Relaxed structures from a DFT study of the reaction C (second layer) + Si (top layer) → C (top layer) + Si (second layer) (direct exchange between the top two layers; the two bonded atoms swap places directly, with no adatom or vacancy to help) on Cl-covered Si(001)-2×1, strained by +1.5% in its plane

They can include metastable forms and reference structures, such as a clean host or a free molecule. Learned potentials proposed many of the starting structures, and made any amorphous part.

A slab (CCl16H32Si111), relaxed in r2SCAN+rVV10 with the first 64 atoms held:
160
Lattice="15.6054 0 0 0 15.6054 0 0 0 22.5" pbc="T T F"
H 1.951 0.807 6
H 5.852 0.807 6
H 9.753 0.807 6
H 13.655 0.807 6
H 1.951 3.094 6
H 5.852 3.094 6
H 9.753 3.094 6
H 13.655 3.094 6
H 1.951 4.708 6
H 5.852 4.708 6
H 9.753 4.708 6
H 13.655 4.708 6
H 1.951 6.996 6
H 5.852 6.996 6
H 9.753 6.996 6
H 13.655 6.996 6
H 1.951 8.61 6
H 5.852 8.61 6
H 9.753 8.61 6
H 13.655 8.61 6
H 1.951 10.897 6
H 5.852 10.897 6
H 9.753 10.897 6
H 13.655 10.897 6
H 1.951 12.511 6
H 5.852 12.511 6
H 9.753 12.511 6
H 13.655 12.511 6
H 1.951 14.798 6
H 5.852 14.798 6
H 9.753 14.798 6
H 13.655 14.798 6
Si 1.951 1.951 6.955
Si 5.852 1.951 6.955
Si 9.753 1.951 6.955
Si 13.655 1.951 6.955
Si 1.951 5.852 6.955
Si 5.852 5.852 6.955
Si 9.753 5.852 6.955
Si 13.655 5.852 6.955
Si 1.951 9.753 6.955
Si 5.852 9.753 6.955
Si 9.753 9.753 6.955
Si 13.655 9.753 6.955
Si 1.951 13.655 6.955
Si 5.852 13.655 6.955
Si 9.753 13.655 6.955
Si 13.655 13.655 6.955
Si 0 1.951 8.3
Si 3.901 1.951 8.3
Si 7.803 1.951 8.3
Si 11.704 1.951 8.3
Si 0 5.852 8.3
Si 3.901 5.852 8.3
Si 7.803 5.852 8.3
Si 11.704 5.852 8.3
Si 0 9.753 8.3
Si 3.901 9.753 8.3
Si 7.803 9.753 8.3
Si 11.704 9.753 8.3
Si 0 13.655 8.3
Si 3.901 13.655 8.3
Si 7.803 13.655 8.3
Si 11.704 13.655 8.3
Si 15.562 0.002 9.649
Si 7.772 3.896 9.627
Si 15.591 3.905 9.647
Si 7.772 7.809 9.627
Si 15.59 7.799 9.647
Si 3.92 11.708 9.634
Si 7.762 11.707 9.634
Si 11.734 11.707 9.641
Si 15.562 11.702 9.649
Si 3.92 15.602 9.634
Si 7.762 15.602 9.634
Si 11.734 15.602 9.641
Si 3.959 3.917 9.656
Si 11.73 3.916 9.652
Si 3.959 7.787 9.656
Si 11.73 7.788 9.652
Si 1.943 0.002 10.9
Si 1.976 3.91 10.91
Si 9.729 3.921 10.903
Si 1.976 7.794 10.91
Si 9.729 7.783 10.903
Si 1.943 11.702 10.9
Si 9.745 11.72 10.882
Si 9.745 15.59 10.882
Si 5.837 11.714 11.048
Si 5.837 15.595 11.048
Si 13.64 0.007 11.086
Si 5.897 3.931 11.091
Si 13.662 3.901 11.061
Si 5.897 7.773 11.091
Si 13.662 7.803 11.061
Si 13.64 11.697 11.086
Si 9.739 1.941 12.153
Si 1.951 1.953 12.204
Si 2.063 5.852 12.231
Si 1.951 9.751 12.204
Si 9.739 9.763 12.153
Si 1.937 13.655 12.202
Si 9.733 13.655 12.208
Si 9.584 5.852 12.263
Si 5.828 1.943 12.406
Si 13.672 5.852 12.431
Si 5.828 9.761 12.406
Si 5.84 13.655 12.445
Si 13.632 1.971 12.473
Si 6.182 5.852 12.547
Si 13.632 9.733 12.473
Si 13.633 13.655 12.47
C 7.998 5.852 13.473
Si 7.875 2.042 13.582
Si 11.579 5.852 13.626
Si 7.875 9.662 13.582
Si 0.103 1.961 13.681
Si 3.802 1.953 13.678
Si 11.542 1.983 13.677
Si 0.151 5.852 13.66
Si 3.975 5.852 13.72
Si 0.103 9.743 13.681
Si 11.542 9.722 13.677
Si 3.801 9.752 13.678
Si 0.093 13.655 13.685
Si 3.787 13.655 13.672
Si 7.885 13.655 13.689
Si 11.567 13.655 13.696
Si 8.394 4.21 14.501
Si 8.394 7.494 14.501
Si 10.815 3.971 14.793
Si 10.815 7.733 14.793
Si 0.732 0.005 14.871
Si 3.164 0.001 14.868
Si 10.926 0.024 14.867
Si 8.495 0.08 14.852
Si 0.767 3.912 14.862
Si 3.207 3.913 14.88
Si 0.767 7.792 14.862
Si 3.207 7.791 14.88
Si 8.495 11.624 14.852
Si 0.732 11.699 14.871
Si 3.164 11.703 14.868
Si 10.926 11.68 14.867
Cl 7.474 4.187 16.344
Cl 7.475 7.517 16.344
Cl 0.043 0.006 16.813
Cl 11.61 0.028 16.811
Cl 7.798 0.095 16.791
Cl 0.058 3.916 16.798
Cl 3.81 3.859 16.849
Cl 11.259 3.927 16.804
Cl 0.058 7.787 16.798
Cl 3.81 7.847 16.849
Cl 11.259 7.778 16.804
Cl 7.798 11.609 16.79
Cl 0.044 11.697 16.813
Cl 3.852 11.715 16.81
Cl 11.609 11.677 16.811
Cl 3.852 15.596 16.81

A slab (CCl16H32Si111), relaxed in r2SCAN+rVV10 with the first 64 atoms held:
160
Lattice="15.6054 0 0 0 15.6054 0 0 0 22.5" pbc="T T F"
H 1.951 0.807 6
H 5.852 0.807 6
H 9.753 0.807 6
H 13.655 0.807 6
H 1.951 3.094 6
H 5.852 3.094 6
H 9.753 3.094 6
H 13.655 3.094 6
H 1.951 4.708 6
H 5.852 4.708 6
H 9.753 4.708 6
H 13.655 4.708 6
H 1.951 6.996 6
H 5.852 6.996 6
H 9.753 6.996 6
H 13.655 6.996 6
H 1.951 8.61 6
H 5.852 8.61 6
H 9.753 8.61 6
H 13.655 8.61 6
H 1.951 10.897 6
H 5.852 10.897 6
H 9.753 10.897 6
H 13.655 10.897 6
H 1.951 12.511 6
H 5.852 12.511 6
H 9.753 12.511 6
H 13.655 12.511 6
H 1.951 14.798 6
H 5.852 14.798 6
H 9.753 14.798 6
H 13.655 14.798 6
Si 1.951 1.951 6.955
Si 5.852 1.951 6.955
Si 9.753 1.951 6.955
Si 13.655 1.951 6.955
Si 1.951 5.852 6.955
Si 5.852 5.852 6.955
Si 9.753 5.852 6.955
Si 13.655 5.852 6.955
Si 1.951 9.753 6.955
Si 5.852 9.753 6.955
Si 9.753 9.753 6.955
Si 13.655 9.753 6.955
Si 1.951 13.655 6.955
Si 5.852 13.655 6.955
Si 9.753 13.655 6.955
Si 13.655 13.655 6.955
Si 0 1.951 8.3
Si 3.901 1.951 8.3
Si 7.803 1.951 8.3
Si 11.704 1.951 8.3
Si 0 5.852 8.3
Si 3.901 5.852 8.3
Si 7.803 5.852 8.3
Si 11.704 5.852 8.3
Si 0 9.753 8.3
Si 3.901 9.753 8.3
Si 7.803 9.753 8.3
Si 11.704 9.753 8.3
Si 0 13.655 8.3
Si 3.901 13.655 8.3
Si 7.803 13.655 8.3
Si 11.704 13.655 8.3
Si 3.935 0 9.646
Si 7.77 0 9.645
Si 15.57 0 9.645
Si 7.76 3.9 9.636
Si 11.739 3.9 9.64
Si 3.925 7.803 9.633
Si 7.767 7.803 9.631
Si 11.759 7.803 9.618
Si 15.579 7.803 9.643
Si 7.76 11.706 9.636
Si 11.739 11.706 9.64
Si 11.728 0 9.65
Si 3.942 3.909 9.655
Si 15.569 3.906 9.652
Si 3.942 11.696 9.655
Si 15.569 11.699 9.652
Si 9.776 7.803 10.84
Si 1.949 0 10.902
Si 9.744 0 10.917
Si 1.952 3.906 10.906
Si 9.745 3.876 10.872
Si 1.953 7.803 10.905
Si 1.952 11.699 10.906
Si 9.745 11.73 10.872
Si 5.839 7.803 11.046
Si 5.856 0 11.077
Si 13.648 0 11.076
Si 5.868 3.926 11.098
Si 13.643 3.913 11.087
Si 13.659 7.803 11.064
Si 5.868 11.68 11.098
Si 13.643 11.692 11.087
Si 9.771 5.844 12.117
Si 9.772 9.762 12.117
Si 1.949 1.952 12.206
Si 9.742 1.956 12.216
Si 1.957 5.856 12.214
Si 1.957 9.75 12.214
Si 9.742 13.649 12.216
Si 1.949 13.654 12.206
Si 5.857 1.961 12.462
Si 13.645 1.955 12.465
Si 5.888 5.907 12.484
Si 13.632 5.879 12.476
Si 5.888 9.699 12.484
Si 13.632 9.727 12.476
Si 5.857 13.645 12.461
Si 13.646 13.651 12.465
Si 8.01 6.089 13.64
Si 8.01 9.516 13.64
Si 0.102 1.953 13.684
Si 3.797 1.954 13.681
Si 7.902 2.015 13.702
Si 11.587 1.962 13.694
Si 0.099 5.858 13.685
Si 3.811 5.866 13.695
Si 11.534 5.88 13.668
Si 0.099 9.747 13.686
Si 3.811 9.74 13.695
Si 11.534 9.725 13.668
Si 7.902 13.59 13.702
Si 11.587 13.644 13.694
Si 0.102 13.653 13.684
Si 3.797 13.652 13.681
C 8.535 7.803 14.482
Si 10.559 7.803 14.73
Si 0.736 0 14.875
Si 3.167 0 14.873
Si 8.521 0 14.88
Si 10.955 0 14.877
Si 0.738 3.906 14.874
Si 3.171 3.907 14.874
Si 10.952 3.93 14.868
Si 8.53 4.051 14.866
Si 0.728 7.803 14.884
Si 3.156 7.803 14.898
Si 8.53 11.555 14.866
Si 0.738 11.699 14.874
Si 3.171 11.699 14.873
Si 10.952 11.675 14.868
Cl 7.666 7.801 16.091
Cl 10.925 7.804 16.749
Cl 0.046 0 16.817
Cl 3.859 0.001 16.814
Cl 7.845 -0.001 16.826
Cl 11.643 0 16.82
Cl 0.055 3.902 16.818
Cl 3.855 3.896 16.818
Cl 7.836 4.013 16.806
Cl 11.672 3.954 16.799
Cl 0.002 7.802 16.814
Cl 3.821 7.803 16.849
Cl 7.836 11.591 16.806
Cl 0.056 11.703 16.818
Cl 3.856 11.711 16.817
Cl 11.671 11.652 16.799

A slab (CCl16H32Si111), relaxed in r2SCAN+rVV10 with the first 64 atoms held:
160
Lattice="15.6054 0 0 0 15.6054 0 0 0 22.5" pbc="T T F"
H 1.951 0.807 6
H 5.852 0.807 6
H 9.753 0.807 6
H 13.655 0.807 6
H 1.951 3.094 6
H 5.852 3.094 6
H 9.753 3.094 6
H 13.655 3.094 6
H 1.951 4.708 6
H 5.852 4.708 6
H 9.753 4.708 6
H 13.655 4.708 6
H 1.951 6.996 6
H 5.852 6.996 6
H 9.753 6.996 6
H 13.655 6.996 6
H 1.951 8.61 6
H 5.852 8.61 6
H 9.753 8.61 6
H 13.655 8.61 6
H 1.951 10.897 6
H 5.852 10.897 6
H 9.753 10.897 6
H 13.655 10.897 6
H 1.951 12.511 6
H 5.852 12.511 6
H 9.753 12.511 6
H 13.655 12.511 6
H 1.951 14.798 6
H 5.852 14.798 6
H 9.753 14.798 6
H 13.655 14.798 6
Si 1.951 1.951 6.955
Si 5.852 1.951 6.955
Si 9.753 1.951 6.955
Si 13.655 1.951 6.955
Si 1.951 5.852 6.955
Si 5.852 5.852 6.955
Si 9.753 5.852 6.955
Si 13.655 5.852 6.955
Si 1.951 9.753 6.955
Si 5.852 9.753 6.955
Si 9.753 9.753 6.955
Si 13.655 9.753 6.955
Si 1.951 13.655 6.955
Si 5.852 13.655 6.955
Si 9.753 13.655 6.955
Si 13.655 13.655 6.955
Si 0 1.951 8.3
Si 3.901 1.951 8.3
Si 7.803 1.951 8.3
Si 11.704 1.951 8.3
Si 0 5.852 8.3
Si 3.901 5.852 8.3
Si 7.803 5.852 8.3
Si 11.704 5.852 8.3
Si 0 9.753 8.3
Si 3.901 9.753 8.3
Si 7.803 9.753 8.3
Si 11.704 9.753 8.3
Si 0 13.655 8.3
Si 3.901 13.655 8.3
Si 7.803 13.655 8.3
Si 11.704 13.655 8.3
Si 3.925 3.901 9.633
Si 7.767 3.901 9.631
Si 11.759 3.901 9.618
Si 15.579 3.901 9.643
Si 7.76 7.805 9.636
Si 11.739 7.804 9.64
Si 3.935 11.704 9.646
Si 7.77 11.704 9.646
Si 15.57 11.704 9.645
Si 7.76 15.604 9.636
Si 11.739 15.604 9.64
Si 3.942 0.008 9.655
Si 15.569 0.005 9.652
Si 3.942 7.795 9.655
Si 15.569 7.798 9.652
Si 11.728 11.704 9.65
Si 9.776 3.901 10.84
Si 1.952 0.005 10.906
Si 1.953 3.901 10.905
Si 1.952 7.798 10.906
Si 9.745 7.829 10.872
Si 1.949 11.704 10.902
Si 9.744 11.704 10.917
Si 9.745 15.58 10.872
Si 5.839 3.901 11.046
Si 5.868 0.025 11.098
Si 13.643 0.012 11.087
Si 13.659 3.901 11.064
Si 5.868 7.778 11.098
Si 13.643 7.791 11.087
Si 5.856 11.704 11.077
Si 13.648 11.704 11.076
Si 9.772 1.942 12.117
Si 9.771 5.861 12.117
Si 1.957 1.954 12.214
Si 1.957 5.848 12.214
Si 9.742 9.748 12.216
Si 1.949 9.752 12.206
Si 1.949 13.656 12.206
Si 9.742 13.661 12.216
Si 5.888 2.005 12.484
Si 13.632 1.978 12.476
Si 5.888 5.797 12.484
Si 13.632 5.825 12.476
Si 5.857 9.743 12.462
Si 13.645 9.75 12.465
Si 5.857 13.665 12.462
Si 13.646 13.659 12.465
Si 8.01 2.188 13.64
Si 8.01 5.615 13.64
Si 0.099 1.957 13.686
Si 3.811 1.965 13.695
Si 11.534 1.979 13.668
Si 0.099 5.846 13.686
Si 3.811 5.838 13.695
Si 11.534 5.824 13.668
Si 7.902 9.689 13.702
Si 11.587 9.743 13.694
Si 0.102 9.751 13.684
Si 3.797 9.751 13.681
Si 0.102 13.657 13.684
Si 3.797 13.657 13.681
Si 7.902 13.719 13.702
Si 11.587 13.665 13.694
C 8.535 3.901 14.482
Si 10.559 3.901 14.73
Si 0.738 0.005 14.874
Si 3.171 0.005 14.873
Si 10.952 0.029 14.867
Si 8.53 0.149 14.866
Si 0.728 3.901 14.884
Si 3.156 3.901 14.898
Si 8.53 7.653 14.866
Si 0.738 7.798 14.874
Si 3.171 7.797 14.874
Si 10.951 7.774 14.868
Si 0.736 11.704 14.875
Si 3.167 11.704 14.873
Si 8.521 11.704 14.88
Si 10.955 11.704 14.877
Cl 7.666 3.903 16.09
Cl 10.925 3.901 16.749
Cl 0.055 0 16.818
Cl 7.837 0.112 16.806
Cl 11.672 0.053 16.799
Cl 0.001 3.901 16.814
Cl 3.821 3.902 16.849
Cl 7.835 7.69 16.806
Cl 0.056 7.802 16.818
Cl 3.854 7.81 16.818
Cl 11.672 7.751 16.799
Cl 0.046 11.703 16.817
Cl 3.859 11.705 16.814
Cl 7.845 11.704 16.826
Cl 11.643 11.704 16.82
Cl 3.856 15.6 16.817

A slab (CCl16H32Si111), relaxed in r2SCAN+rVV10 with the first 64 atoms held:
160
Lattice="15.6054 0 0 0 15.6054 0 0 0 25" pbc="T T F"
H 1.951 0.807 6
H 5.852 0.807 6
H 9.753 0.807 6
H 13.655 0.807 6
H 1.951 3.094 6
H 5.852 3.094 6
H 9.753 3.094 6
H 13.655 3.094 6
H 1.951 4.708 6
H 5.852 4.708 6
H 9.753 4.708 6
H 13.655 4.708 6
H 1.951 6.996 6
H 5.852 6.996 6
H 9.753 6.996 6
H 13.655 6.996 6
H 1.951 8.61 6
H 5.852 8.61 6
H 9.753 8.61 6
H 13.655 8.61 6
H 1.951 10.897 6
H 5.852 10.897 6
H 9.753 10.897 6
H 13.655 10.897 6
H 1.951 12.511 6
H 5.852 12.511 6
H 9.753 12.511 6
H 13.655 12.511 6
H 1.951 14.798 6
H 5.852 14.798 6
H 9.753 14.798 6
H 13.655 14.798 6
Si 1.951 1.951 6.955
Si 5.852 1.951 6.955
Si 9.753 1.951 6.955
Si 13.655 1.951 6.955
Si 1.951 5.852 6.955
Si 5.852 5.852 6.955
Si 9.753 5.852 6.955
Si 13.655 5.852 6.955
Si 1.951 9.753 6.955
Si 5.852 9.753 6.955
Si 9.753 9.753 6.955
Si 13.655 9.753 6.955
Si 1.951 13.655 6.955
Si 5.852 13.655 6.955
Si 9.753 13.655 6.955
Si 13.655 13.655 6.955
Si 0 1.951 8.3
Si 3.901 1.951 8.3
Si 7.803 1.951 8.3
Si 11.704 1.951 8.3
Si 0 5.852 8.3
Si 3.901 5.852 8.3
Si 7.803 5.852 8.3
Si 11.704 5.852 8.3
Si 0 9.753 8.3
Si 3.901 9.753 8.3
Si 7.803 9.753 8.3
Si 11.704 9.753 8.3
Si 0 13.655 8.3
Si 3.901 13.655 8.3
Si 7.803 13.655 8.3
Si 11.704 13.655 8.3
Si 15.562 0.002 9.649
Si 7.772 3.895 9.627
Si 15.591 3.905 9.647
Si 7.772 7.808 9.628
Si 15.59 7.8 9.648
Si 3.922 11.707 9.634
Si 7.762 11.707 9.635
Si 11.735 11.708 9.641
Si 15.563 11.702 9.65
Si 3.92 15.602 9.634
Si 7.762 15.602 9.634
Si 11.734 15.603 9.64
Si 3.959 3.918 9.654
Si 11.73 3.916 9.652
Si 3.958 7.787 9.656
Si 11.73 7.788 9.652
Si 1.943 0.001 10.9
Si 1.977 3.912 10.909
Si 9.73 3.921 10.903
Si 1.976 7.794 10.907
Si 9.729 7.782 10.904
Si 1.943 11.703 10.9
Si 9.745 11.719 10.882
Si 9.745 15.589 10.883
Si 5.837 11.714 11.048
Si 5.837 15.595 11.048
Si 13.64 0.007 11.086
Si 5.897 3.93 11.09
Si 13.662 3.901 11.061
Si 5.896 7.773 11.092
Si 13.661 7.804 11.06
Si 13.641 11.698 11.086
Si 9.739 1.941 12.154
Si 1.952 1.954 12.201
Si 2.062 5.854 12.231
Si 1.95 9.751 12.203
Si 9.738 9.762 12.152
Si 1.937 13.654 12.202
Si 9.733 13.654 12.207
Si 9.585 5.852 12.262
Si 5.828 1.943 12.406
Si 13.671 5.852 12.429
Si 5.828 9.76 12.407
Si 5.841 13.654 12.444
Si 13.632 1.971 12.472
Si 6.18 5.85 12.547
Si 13.632 9.734 12.472
Si 13.632 13.655 12.469
C 7.999 5.852 13.473
Si 7.875 2.041 13.584
Si 11.58 5.852 13.626
Si 7.875 9.661 13.583
Si 0.104 1.961 13.678
Si 3.8 1.954 13.676
Si 11.542 1.982 13.676
Si 0.15 5.853 13.659
Si 3.974 5.853 13.72
Si 0.102 9.743 13.679
Si 11.54 9.722 13.676
Si 3.801 9.751 13.677
Si 0.093 13.655 13.684
Si 3.787 13.655 13.671
Si 7.885 13.654 13.688
Si 11.567 13.655 13.694
Si 8.395 4.208 14.5
Si 8.394 7.494 14.5
Si 10.816 3.971 14.791
Si 10.815 7.733 14.792
Si 0.733 0.005 14.87
Si 3.165 0.002 14.867
Si 10.928 0.024 14.867
Si 8.497 0.079 14.851
Si 0.767 3.912 14.86
Si 3.206 3.914 14.88
Si 0.767 7.793 14.862
Si 3.206 7.791 14.882
Si 8.496 11.624 14.852
Si 0.732 11.699 14.869
Si 3.164 11.703 14.867
Si 10.926 11.68 14.868
Cl 7.476 4.19 16.343
Cl 7.475 7.516 16.343
Cl 0.049 0.006 16.814
Cl 11.612 0.029 16.809
Cl 7.803 0.093 16.791
Cl 0.051 3.919 16.794
Cl 3.811 3.862 16.849
Cl 11.262 3.925 16.803
Cl 0.06 7.787 16.798
Cl 11.261 7.773 16.803
Cl 7.8 11.61 16.791
Cl 0.04 11.698 16.81
Cl 3.858 11.716 16.808
Cl 11.61 11.676 16.812
Cl 3.853 15.594 16.808
Cl 3.807 7.845 16.853
